Relaxed structures: Pm-3m Ti3InN(110) on Cmcm LaRh(010)

2 cells of Ti3InN(110) on 3 of LaRh(010), with [001] along [001]; the film is strained by +0.7% and −1.9% in the plane and +0.9% along its normal. The learned potential PET-MAD placed the film on the substrate, for up to three pairs of terminations. DFT then relaxed up to 6 Å on each side of the interface, with the rest of the substrate held and the rest of the film rigid, and the same atoms of each slab alone.

The interface (8 In, 12 La, 8 N, 12 Rh and 24 Ti atoms), relaxed in r2SCAN+rVV10:
64
Lattice="0 4.0978 0 -11.8979 0 0 0 0 34.56" pbc="T T F"
La -9.92 1.028 6.697
La -5.954 1.028 6.697
La -1.988 1.028 6.697
Rh -7.944 3.072 7.27
Rh -3.978 3.072 7.27
Rh -0.012 3.072 7.27
Rh -7.932 1.025 9.276
Rh -3.966 1.025 9.276
Rh -0.001 1.025 9.276
La -9.92 3.076 9.799
La -5.954 3.076 9.799
La -1.988 3.076 9.799
La -7.932 1.027 12.316
La -3.973 1.027 12.314
La -0.003 1.027 12.311
Rh -9.89 3.076 12.889
Rh -5.954 3.077 12.948
Rh -2.017 3.075 12.887
Rh -9.831 1.028 15.081
Rh -2.078 1.027 15.072
Rh -5.956 1.028 15.308
La -3.997 3.077 15.347
La -0.006 3.077 15.345
La -7.914 3.077 15.351
Ti -10.488 1.028 17.504
Ti -1.446 1.028 17.499
Ti -7.357 1.028 17.648
Ti -4.586 1.028 17.644
In -8.956 3.077 18.931
In -2.983 3.077 18.928
N -0.02 1.028 19.031
Ti -0.02 3.077 19.013
N -5.969 1.028 19.121
Ti -5.971 3.077 19.08
Ti -10.418 1.028 20.506
Ti -7.485 1.028 20.531
Ti -4.454 1.028 20.532
Ti -1.522 1.028 20.504
N -8.953 1.029 22.018
N -2.986 1.028 22.018
Ti -8.945 3.077 21.998
In -5.968 3.077 22.008
Ti -2.991 3.077 21.996
In -0.02 3.077 21.985
Ti -10.443 1.028 23.491
Ti -7.442 1.027 23.487
Ti -4.494 1.028 23.491
Ti -1.493 1.027 23.487
N -5.972 1.029 24.981
N -0.023 1.029 24.981
In -8.946 3.079 24.971
Ti -5.972 3.078 24.988
In -2.997 3.079 24.971
Ti -0.023 3.078 24.988
Ti -10.492 1.025 26.522
Ti -7.41 1.023 26.524
Ti -4.544 1.025 26.522
Ti -1.461 1.023 26.524
N -8.95 1.026 27.754
N -3.001 1.026 27.754
In -5.975 3.071 27.867
In -0.027 3.071 27.867
Ti -8.957 3.074 28.018
Ti -3.008 3.074 28.018

The strained slab of Pm-3m Ti3InN(110) alone (8 In, 8 N and 24 Ti atoms), relaxed in r2SCAN+rVV10:
40
Lattice="0 4.0978 0 -11.8979 0 0 0 0 24" pbc="T T F"
Ti -10.632 1.027 6.731
Ti -7.257 1.027 6.741
Ti -4.682 1.027 6.731
Ti -1.307 1.027 6.74
In -8.941 3.076 8.012
In -2.992 3.076 8.012
N -5.966 1.027 8.265
N -0.017 1.027 8.265
Ti -5.964 3.076 8.269
Ti -0.015 3.076 8.269
Ti -10.402 1.027 9.669
Ti -7.477 1.027 9.671
Ti -4.453 1.027 9.669
Ti -1.528 1.027 9.671
Ti -8.941 3.076 11.129
Ti -2.992 3.076 11.129
N -8.942 1.027 11.177
N -2.993 1.028 11.177
In -5.966 3.076 11.175
In -0.017 3.076 11.175
Ti -10.442 1.027 12.656
Ti -7.441 1.027 12.653
Ti -4.493 1.027 12.656
Ti -1.492 1.027 12.653
N -5.971 1.028 14.146
N -0.022 1.028 14.146
In -8.945 3.079 14.136
In -2.996 3.079 14.136
Ti -5.972 3.077 14.153
Ti -0.023 3.077 14.153
Ti -10.492 1.024 15.688
Ti -7.409 1.023 15.689
Ti -4.543 1.024 15.688
Ti -1.46 1.023 15.689
N -8.949 1.025 16.919
N -3.001 1.025 16.919
In -5.975 3.071 17.033
In -0.026 3.071 17.033
Ti -8.956 3.073 17.184
Ti -3.007 3.073 17.184

The interface (8 In, 12 La, 8 N, 12 Rh and 24 Ti atoms), relaxed in r2SCAN+rVV10:
64
Lattice="0 4.0978 0 -11.8979 0 0 0 0 34.56" pbc="T T F"
La -9.92 1.028 6.689
La -5.954 1.028 6.689
La -1.988 1.028 6.689
Rh -7.944 3.072 7.262
Rh -3.978 3.072 7.262
Rh -0.012 3.072 7.262
Rh -7.932 1.025 9.268
Rh -3.966 1.025 9.268
Rh -0.001 1.025 9.268
La -9.92 3.076 9.791
La -5.954 3.076 9.791
La -1.988 3.076 9.791
La -11.881 1.026 12.313
La -7.967 1.026 12.292
La -4.013 1.026 12.291
Rh -5.963 3.074 12.887
Rh -2.001 3.075 12.853
Rh -9.959 3.075 12.968
Rh -2.074 1.025 14.85
Rh -6.107 1.024 14.984
Rh -9.856 1.025 15.18
La -7.962 3.074 15.329
La -4.001 3.074 15.448
La -0.127 3.074 15.45
Ti -2.187 1.025 17.427
In -11.112 1.025 17.743
Ti -8.293 1.025 17.695
In -5.318 1.025 17.654
N -2.244 3.074 17.712
N -8.188 3.074 17.858
Ti -3.769 3.074 19.084
Ti -0.737 3.074 19.108
Ti -9.725 3.074 19.215
Ti -6.667 3.074 19.18
In -2.257 1.025 20.606
N -5.183 3.074 20.643
Ti -11.185 1.025 20.687
In -8.199 1.025 20.674
Ti -5.215 1.025 20.658
N -11.226 3.074 20.663
Ti -6.701 3.074 22.148
Ti -3.726 3.074 22.137
Ti -0.785 3.073 22.148
Ti -9.709 3.074 22.169
In -11.176 1.025 23.636
Ti -8.203 1.023 23.631
In -5.227 1.025 23.636
Ti -2.254 1.023 23.631
N -8.206 3.072 23.645
N -2.257 3.072 23.645
Ti -9.676 3.073 25.116
Ti -6.731 3.072 25.108
Ti -3.727 3.073 25.116
Ti -0.782 3.072 25.108
N -11.181 3.068 26.493
N -5.232 3.068 26.493
Ti -11.174 1.02 26.63
Ti -5.226 1.02 26.63
In -8.201 1.024 26.684
In -2.252 1.024 26.684
Ti -9.845 3.071 28.014
Ti -6.568 3.076 28.005
Ti -3.896 3.071 28.014
Ti -0.619 3.076 28.005

The strained slab of Pm-3m Ti3InN(110) alone (8 In, 8 N and 24 Ti atoms), relaxed in r2SCAN+rVV10:
40
Lattice="0 4.0978 0 -11.8979 0 0 0 0 24" pbc="T T F"
Ti -8.239 1.024 6.736
Ti -2.29 1.024 6.736
In -11.212 1.024 6.822
In -5.263 1.024 6.822
N -8.238 3.072 6.985
N -2.289 3.072 6.985
Ti -9.773 3.073 8.273
Ti -6.704 3.073 8.272
Ti -3.824 3.073 8.273
Ti -0.755 3.073 8.272
In -8.237 1.024 9.79
In -2.288 1.024 9.79
N -11.212 3.074 9.814
N -5.263 3.074 9.814
Ti -11.212 1.025 9.857
Ti -5.263 1.025 9.857
Ti -9.723 3.073 11.319
Ti -6.751 3.073 11.32
Ti -3.774 3.073 11.319
Ti -0.802 3.073 11.32
In -11.209 1.025 12.804
Ti -8.235 1.023 12.799
In -5.26 1.025 12.804
Ti -2.286 1.023 12.799
N -8.238 3.072 12.813
N -2.289 3.072 12.813
Ti -9.709 3.074 14.284
Ti -6.763 3.073 14.277
Ti -3.76 3.074 14.284
Ti -0.815 3.073 14.277
N -11.213 3.068 15.662
N -5.264 3.068 15.662
Ti -11.207 1.02 15.799
Ti -5.258 1.02 15.799
In -8.234 1.024 15.852
In -2.285 1.024 15.852
Ti -9.877 3.071 17.183
Ti -6.6 3.076 17.174
Ti -3.928 3.071 17.183
Ti -0.651 3.076 17.174

The interface (8 In, 12 La, 8 N, 12 Rh and 24 Ti atoms), relaxed in r2SCAN+rVV10:
64
Lattice="0 4.0978 0 -11.8979 0 0 0 0 35.84" pbc="T T F"
La -9.92 1.028 6.925
La -5.954 1.028 6.925
La -1.988 1.028 6.925
Rh -7.944 3.072 7.498
Rh -3.978 3.072 7.498
Rh -0.012 3.072 7.498
Rh -7.932 1.025 9.504
Rh -3.966 1.025 9.504
Rh -0.001 1.025 9.504
La -9.92 3.076 10.027
La -5.954 3.076 10.027
La -1.988 3.076 10.027
La -7.938 1.028 12.473
La -3.92 1.028 12.619
La -0.014 1.028 12.605
Rh -5.885 3.078 13.048
Rh -9.939 3.077 13.134
Rh -1.956 3.078 13.371
Rh -5.981 1.03 15.085
Rh -9.718 1.029 15.3
Rh -1.964 1.029 15.32
La -7.853 3.079 15.415
La -11.66 3.078 15.773
La -4.135 3.079 15.93
Ti -7.881 1.032 17.732
Ti -1.853 1.032 17.726
Ti -9.367 3.081 18.933
In -6.29 3.081 18.898
N -9.239 1.032 19.091
N -3.294 1.032 19.082
In -0.381 3.081 19.064
Ti -3.354 3.081 19.157
Ti -10.779 1.032 20.408
Ti -4.845 1.032 20.405
Ti -7.74 1.033 20.581
Ti -1.818 1.033 20.664
N -6.194 1.032 22.009
N -0.226 1.032 22.026
In -9.188 3.082 21.978
Ti -6.177 3.081 21.991
In -3.249 3.082 22.041
Ti -0.227 3.081 22.035
Ti -10.625 1.031 23.51
Ti -7.659 1.034 23.516
Ti -4.676 1.031 23.51
Ti -1.71 1.034 23.516
N -9.132 1.037 24.985
N -3.183 1.037 24.985
Ti -9.163 3.086 24.983
In -6.206 3.084 24.978
Ti -3.214 3.086 24.983
In -0.257 3.084 24.978
Ti -10.677 1.033 26.41
Ti -4.728 1.033 26.41
Ti -7.745 1.034 26.573
Ti -1.796 1.034 26.573
N -6.264 1.029 27.946
N -0.315 1.029 27.946
Ti -6.302 3.081 27.924
Ti -0.353 3.081 27.924
In -9.223 3.082 27.961
In -3.274 3.082 27.961
Ti -10.728 1.03 29.106
Ti -4.779 1.03 29.106

The strained slab of Pm-3m Ti3InN(110) alone (8 In, 8 N and 24 Ti atoms), relaxed in r2SCAN+rVV10:
40
Lattice="0 4.0978 0 -11.8979 0 0 0 0 25.6" pbc="T T F"
Ti -7.781 1.037 7.15
Ti -1.832 1.037 7.15
N -9.252 1.037 8.328
N -3.303 1.037 8.328
In -6.28 3.086 8.273
In -0.331 3.086 8.273
Ti -9.309 3.086 8.372
Ti -3.36 3.086 8.372
Ti -10.752 1.037 9.698
Ti -4.803 1.037 9.698
Ti -7.735 1.037 9.887
Ti -1.786 1.037 9.886
N -6.166 1.037 11.302
N -0.217 1.037 11.303
In -9.172 3.086 11.296
Ti -6.162 3.086 11.307
In -3.223 3.086 11.296
Ti -0.213 3.086 11.307
Ti -10.605 1.035 12.8
Ti -7.639 1.039 12.806
Ti -4.656 1.035 12.8
Ti -1.69 1.039 12.806
N -9.112 1.041 14.274
N -3.163 1.041 14.274
Ti -9.143 3.09 14.273
In -6.186 3.088 14.268
Ti -3.194 3.09 14.273
In -0.237 3.088 14.268
Ti -10.657 1.038 15.7
Ti -4.708 1.038 15.7
Ti -7.725 1.038 15.863
Ti -1.776 1.038 15.863
N -6.244 1.033 17.236
N -0.295 1.033 17.236
Ti -6.282 3.085 17.214
Ti -0.333 3.085 17.214
In -9.203 3.086 17.251
In -3.254 3.086 17.251
Ti -10.708 1.034 18.396
Ti -4.759 1.034 18.396
